Relaxed surfaces of GaZn3Ir4 (Im-3m)

Miller indices refer to the conventional cell with roughly a = 6.0 Å. A slab's termination, or an adsorbate's site, needn't be the most stable one. Unless it was free, the lattice is the bulk crystal's, which may come from another functional.

A (110) slab with H added as an adsorbate (2 Ga, 1 H, 8 Ir and 6 Zn atoms), relaxed in RPBE with the first 8 atoms held:
17
Lattice="5.2918 0 0 -1.7639 4.9892 0 0 0 20.8012" pbc="T T F"
Zn 3.627 1.177 5.756
Zn -0.099 3.812 5.756
Ir 0.952 1.346 6.016
Ir 2.576 3.644 6.016
Zn 0 0 8.07
Ir 2.646 0 8.07
Ir -0.882 2.495 8.07
Ga 1.764 2.495 8.07
Ir 0.906 1.268 10.222
Zn 3.554 1.25 10.192
Zn -0.026 3.739 10.192
Ir 2.622 3.721 10.222
Ir 2.646 0 12.239
Ir -0.882 2.495 12.374
Ga 0 0 12.471
Zn 1.764 2.495 12.588
H -0.882 2.495 13.972

A (110) slab with H added as an adsorbate (2 Ga, 1 H, 8 Ir and 6 Zn atoms), relaxed in RPBE with the first 8 atoms held:
17
Lattice="5.2918 0 0 -1.7639 4.9892 0 0 0 20.8012" pbc="T T F"
Zn 1.764 2.495 5.748
Ga 0 0 5.816
Ir 2.646 0 5.987
Ir -0.882 2.495 5.987
Ir 0.882 1.247 8.07
Zn 3.528 1.247 8.07
Zn 0 3.742 8.07
Ir 2.646 3.742 8.07
Ir -0.881 2.494 10.214
Ga 1.766 2.493 10.197
Zn -1.763 4.989 10.176
Ir 0.883 4.988 10.214
Ir 0.882 1.244 12.287
Ir 2.649 3.743 12.287
Zn 3.56 1.225 12.53
Zn -0.029 3.763 12.53
H 1.762 2.496 13.259

A (110) slab with H added as an adsorbate (2 Ga, 1 H, 8 Ir and 6 Zn atoms), relaxed in RPBE with the first 8 atoms held:
17
Lattice="5.2918 0 0 -1.7639 4.9892 0 0 0 20.8012" pbc="T T F"
Zn 3.627 1.177 5.756
Zn -0.099 3.812 5.756
Ir 0.952 1.346 6.016
Ir 2.576 3.644 6.016
Zn 0 0 8.07
Ir 2.646 0 8.07
Ir -0.882 2.495 8.07
Ga 1.764 2.495 8.07
Zn 3.546 1.234 10.208
Ir 0.9 1.26 10.198
Zn -0.006 3.746 10.207
Ir 2.64 3.721 10.198
Ir -0.894 2.541 12.332
Ir 0.834 4.985 12.332
Ga 5.207 0.06 12.464
Zn 1.795 2.472 12.53
H 0.179 3.615 13.326

A (110) slab (2 Ga, 8 Ir and 6 Zn atoms), relaxed in RPBE with the first 8 atoms held:
16
Lattice="5.2918 0 0 -1.7639 4.9892 0 0 0 20.8012" pbc="T T F"
Zn 3.627 1.177 5.756
Zn -0.099 3.812 5.756
Ir 0.952 1.346 6.016
Ir 2.576 3.644 6.016
Zn 0 0 8.07
Ir 2.646 0 8.07
Ir -0.882 2.495 8.07
Ga 1.764 2.495 8.07
Zn 3.542 1.241 10.193
Ir 0.898 1.264 10.209
Zn -0.014 3.748 10.193
Ir 2.63 3.726 10.209
Ir 2.646 0 12.278
Ir -0.882 2.495 12.281
Ga 0 0 12.473
Zn 1.764 2.495 12.548

A (110) slab with OH added as an adsorbate (2 Ga, 1 H, 8 Ir, 1 O and 6 Zn atoms), relaxed in RPBE with the first 8 atoms held:
18
Lattice="5.2918 0 0 -1.7639 4.9892 0 0 0 20.8012" pbc="T T F"
Zn 3.627 1.177 5.756
Zn -0.099 3.812 5.756
Ir 0.952 1.346 6.016
Ir 2.576 3.644 6.016
Zn 0 0 8.07
Ir 2.646 0 8.07
Ir -0.882 2.495 8.07
Ga 1.764 2.495 8.07
Zn 3.545 1.15 10.229
Ir 0.93 1.27 10.231
Ir 2.693 3.661 10.246
Zn 0.051 3.771 10.155
Ir -0.878 2.584 12.192
Ga 5.179 0.113 12.394
Ir 0.711 4.921 12.375
Zn 1.826 2.422 12.71
O 1.436 3.874 14.157
H 0.647 3.68 14.693

A (110) slab with OH added as an adsorbate (2 Ga, 1 H, 8 Ir, 1 O and 6 Zn atoms), relaxed in RPBE with the first 8 atoms held:
18
Lattice="5.2918 0 0 -1.7639 4.9892 0 0 0 20.8012" pbc="T T F"
Zn 1.764 2.495 5.748
Ga 0 0 5.816
Ir 2.646 0 5.987
Ir -0.882 2.495 5.987
Ir 0.882 1.247 8.07
Zn 3.528 1.247 8.07
Zn 0 3.742 8.07
Ir 2.646 3.742 8.07
Ga 1.711 2.553 10.092
Zn 5.227 0.022 10.199
Ir 2.587 0.034 10.307
Ir 4.338 2.525 10.276
Ir 0.947 1.39 12.155
Ir 2.63 3.567 12.238
Zn 3.672 1.188 12.626
Zn -0.132 3.826 12.642
O 1.434 4.491 13.939
H 1.778 4.152 14.784

A (110) slab with OH added as an adsorbate (2 Ga, 1 H, 8 Ir, 1 O and 6 Zn atoms), relaxed in RPBE with the first 8 atoms held:
18
Lattice="5.2918 0 0 -1.7639 4.9892 0 0 0 20.8012" pbc="T T F"
Zn 1.764 2.495 5.748
Ga 0 0 5.816
Ir 2.646 0 5.987
Ir -0.882 2.495 5.987
Ir 0.882 1.247 8.07
Zn 3.528 1.247 8.07
Zn 0 3.742 8.07
Ir 2.646 3.742 8.07
Ga 1.769 2.503 10.148
Ir 4.378 2.508 10.23
Ir 0.898 4.963 10.232
Zn 3.517 4.981 10.226
Ir 0.941 1.351 12.204
Ir 2.583 3.675 12.403
Zn 3.613 1.21 12.47
Zn -0.085 3.823 12.474
O 2.504 3.554 14.406
H 3.018 4.291 14.78

A (110) slab (2 Ga, 8 Ir and 6 Zn atoms), relaxed in RPBE with the first 8 atoms held:
16
Lattice="5.2918 0 0 -1.7639 4.9892 0 0 0 20.8012" pbc="T T F"
Zn 1.764 2.495 5.748
Ga 0 0 5.816
Ir 2.646 0 5.987
Ir -0.882 2.495 5.987
Ir 0.882 1.247 8.07
Zn 3.528 1.247 8.07
Zn 0 3.742 8.07
Ir 2.646 3.742 8.07
Ga 1.765 2.496 10.108
Zn 5.289 0 10.221
Ir 2.642 0.002 10.251
Ir 4.408 2.496 10.25
Ir 0.973 1.395 12.232
Ir 2.534 3.609 12.235
Zn 3.658 1.158 12.554
Zn -0.151 3.847 12.552
